Relaxed structures: I4/m Nb5Te4(110) on Fm-3m TiN(100)

3 cells of Nb5Te4(110) on 9 of TiN(100), with [1-1-3] along [011]; the film is strained by +3.6% and −3.7% in the plane and +0.6% along its normal. The learned potential PET-MAD placed the film on the substrate, for up to three pairs of terminations. DFT then relaxed up to 6 Å on each side of the interface, with the rest of the substrate held and the rest of the film rigid, and the same atoms of each slab alone.

The interface (54 N, 30 Nb, 24 Te and 54 Ti atoms), relaxed in r2SCAN+rVV10:
162
Lattice="-8.9787 0 0 -2.9929 -8.9787 0 0 0 40.32" pbc="T T F"
N -8.977 -5.986 7.317
N -5.984 -5.986 7.317
N -2.992 -5.986 7.317
N -8.977 -2.993 7.317
N -5.984 -2.993 7.317
N -2.992 -2.993 7.317
N -8.977 0 7.317
N -5.984 0 7.317
N -2.991 0 7.317
Ti -10.475 -7.485 7.5
Ti -7.482 -7.485 7.5
Ti -4.489 -7.485 7.5
Ti -7.482 -4.492 7.5
Ti -4.489 -4.492 7.5
Ti -1.496 -4.492 7.5
Ti -7.482 -1.499 7.5
Ti -4.489 -1.499 7.5
Ti -1.496 -1.499 7.5
N -10.475 -7.484 9.48
N -7.482 -7.484 9.48
N -4.49 -7.484 9.48
Ti -8.981 -5.988 9.501
Ti -5.988 -5.988 9.501
Ti -2.995 -5.988 9.501
N -7.482 -4.491 9.48
N -4.49 -4.491 9.48
N -1.497 -4.491 9.48
Ti -8.981 -2.995 9.501
Ti -5.988 -2.995 9.501
Ti -2.995 -2.995 9.501
N -7.483 -1.498 9.48
N -4.49 -1.498 9.48
N -1.497 -1.498 9.48
Ti -5.988 -0.002 9.501
Ti -2.995 -0.002 9.501
Ti -0.002 -0.002 9.501
Ti -10.478 -7.482 11.581
Ti -7.485 -7.482 11.581
Ti -4.492 -7.482 11.581
N -8.979 -5.987 11.61
N -5.986 -5.987 11.61
N -2.993 -5.987 11.61
Ti -7.485 -4.49 11.581
Ti -4.492 -4.49 11.581
Ti -1.499 -4.49 11.581
N -8.979 -2.994 11.61
N -5.986 -2.994 11.61
N -2.993 -2.994 11.61
Ti -7.485 -1.497 11.581
Ti -4.492 -1.497 11.581
Ti -1.499 -1.497 11.581
N -5.986 -0.001 11.61
N -2.993 -0.001 11.61
N -0.001 -0.001 11.61
Ti -2.993 -8.976 13.729
N -10.477 -7.484 13.682
N -7.484 -7.481 13.681
N -4.492 -7.483 13.683
Ti -8.983 -5.987 13.727
Ti -5.985 -5.984 13.727
Ti -2.996 -5.989 13.727
N -7.484 -4.49 13.68
N -4.491 -4.489 13.682
N -1.499 -4.489 13.681
Ti -8.977 -2.991 13.723
Ti -5.987 -2.991 13.727
Ti -2.997 -2.996 13.729
N -7.484 -1.496 13.68
N -4.49 -1.498 13.682
N -1.496 -1.497 13.679
Ti -5.989 -0.004 13.728
Ti -2.993 0 13.724
N -8.981 -8.977 15.84
N -2.993 -8.975 15.84
Ti -10.479 -7.474 15.799
Ti -7.472 -7.485 15.802
Ti -4.5 -7.479 15.805
N -8.981 -5.988 15.839
N -5.988 -5.984 15.837
N -2.996 -5.983 15.848
Ti -10.47 -4.487 15.801
Ti -7.481 -4.486 15.8
Ti -4.5 -4.496 15.801
N -8.98 -2.994 15.825
N -5.985 -2.991 15.845
N -2.996 -2.994 15.84
Ti -7.491 -1.509 15.797
Ti -4.488 -1.49 15.802
Ti -1.495 -1.495 15.796
N -2.994 -0.002 15.838
Ti -11.956 -8.967 17.837
Ti -8.983 -5.992 17.835
Ti -2.997 -3.001 17.822
Ti -5.999 -0.009 17.834
N -10.473 -7.474 17.939
N -7.49 -7.498 17.907
N -4.487 -7.469 17.926
Ti -5.996 -5.973 17.859
Ti -3.005 -5.984 17.865
N -7.485 -4.478 17.91
N -4.495 -4.485 17.94
N -1.507 -4.495 17.929
Ti -8.974 -2.988 17.855
Ti -5.978 -2.979 17.864
N -7.483 -1.492 17.929
N -4.487 -1.494 17.944
N -1.486 -1.503 17.898
Ti -2.982 -0.008 17.865
Te -7.075 -6.103 20.733
Te -9.159 -3.163 20.757
Te -2.179 -0.138 20.764
Te -5.647 -2.608 21.115
Te -10.651 -8.626 21.155
Te -3.588 -5.604 21.214
Nb -7.916 -8.847 21.387
Nb -9.838 -5.937 21.382
Nb -2.926 -2.866 21.441
Nb -7.426 -4.162 22.748
Nb -5.415 -7.136 22.772
Nb -0.487 -1.179 22.76
Nb -8.23 -6.957 23.378
Nb -10.249 -3.981 23.38
Nb -3.286 -0.939 23.385
Nb -11.147 -6.815 23.522
Nb -4.197 -3.796 23.537
Nb -6.183 -0.808 23.51
Te -4.142 -8.449 24.919
Te -6.141 -5.452 24.921
Te -8.143 -2.47 24.901
Nb -6.9 -8.193 25.506
Nb -8.895 -5.2 25.506
Nb -1.911 -2.207 25.506
Te -9.689 -7.951 25.795
Te -2.705 -4.958 25.795
Te -4.701 -1.965 25.795
Te -5.897 -7.447 27.985
Te -7.892 -4.454 27.985
Te -0.909 -1.461 27.985
Nb -8.684 -7.196 28.272
Nb -1.701 -4.204 28.272
Nb -3.696 -1.211 28.272
Te -2.445 -6.927 28.839
Te -4.44 -3.934 28.839
Te -6.435 -0.941 28.839
Nb -4.39 -8.583 30.134
Nb -6.385 -5.59 30.134
Nb -8.38 -2.597 30.134
Nb -7.344 -8.453 30.415
Nb -9.339 -5.46 30.415
Nb -2.356 -2.467 30.415
Nb -10.203 -8.283 30.994
Nb -3.22 -5.29 30.994
Nb -5.215 -2.297 30.994
Te -5.066 -6.88 32.375
Nb -7.822 -6.607 32.368
Te -7.062 -3.887 32.375
Nb -9.817 -3.614 32.368
Te -9.057 -0.894 32.375
Nb -2.834 -0.621 32.368
Te -10.533 -6.307 33.08
Te -3.549 -3.314 33.08
Te -5.544 -0.321 33.08

The strained slab of I4/m Nb5Te4(110) alone (30 Nb and 24 Te atoms), relaxed in r2SCAN+rVV10:
54
Lattice="-8.9787 0 0 -2.9929 -8.9787 0 0 0 25.6" pbc="T T F"
Te -7.228 -6.216 6.577
Te -9.227 -3.223 6.578
Te -2.24 -0.227 6.578
Te -10.706 -8.651 7.181
Te -3.72 -5.655 7.185
Te -5.72 -2.665 7.179
Nb -7.967 -8.935 7.317
Nb -9.96 -5.942 7.318
Nb -2.981 -2.942 7.318
Nb -5.55 -7.231 8.633
Nb -7.547 -4.241 8.632
Nb -0.564 -1.246 8.632
Nb -8.326 -7.004 9.271
Nb -1.345 -4.01 9.27
Nb -3.339 -1.014 9.271
Nb -11.228 -6.83 9.461
Nb -4.247 -3.834 9.46
Nb -6.24 -0.844 9.46
Te -4.223 -8.509 10.789
Te -6.219 -5.516 10.789
Te -8.215 -2.524 10.787
Nb -6.961 -8.233 11.419
Nb -8.956 -5.24 11.419
Nb -1.973 -2.247 11.419
Te -9.75 -7.992 11.707
Te -2.767 -4.999 11.707
Te -4.762 -2.006 11.707
Te -5.958 -7.487 13.897
Te -7.954 -4.494 13.897
Te -0.97 -1.501 13.897
Nb -8.746 -7.237 14.184
Nb -1.762 -4.244 14.184
Nb -3.757 -1.251 14.184
Te -2.506 -6.967 14.751
Te -4.501 -3.974 14.751
Te -6.497 -0.981 14.751
Nb -4.451 -8.623 16.046
Nb -6.446 -5.63 16.046
Nb -8.441 -2.638 16.046
Nb -7.405 -8.493 16.328
Nb -9.4 -5.5 16.328
Nb -2.417 -2.507 16.328
Nb -10.265 -8.324 16.906
Nb -3.281 -5.331 16.906
Nb -5.277 -2.338 16.906
Te -5.128 -6.92 18.287
Nb -7.883 -6.647 18.28
Te -7.123 -3.927 18.287
Nb -9.879 -3.655 18.28
Te -9.118 -0.934 18.287
Nb -2.895 -0.662 18.28
Te -10.594 -6.347 18.992
Te -3.61 -3.355 18.992
Te -5.606 -0.362 18.992
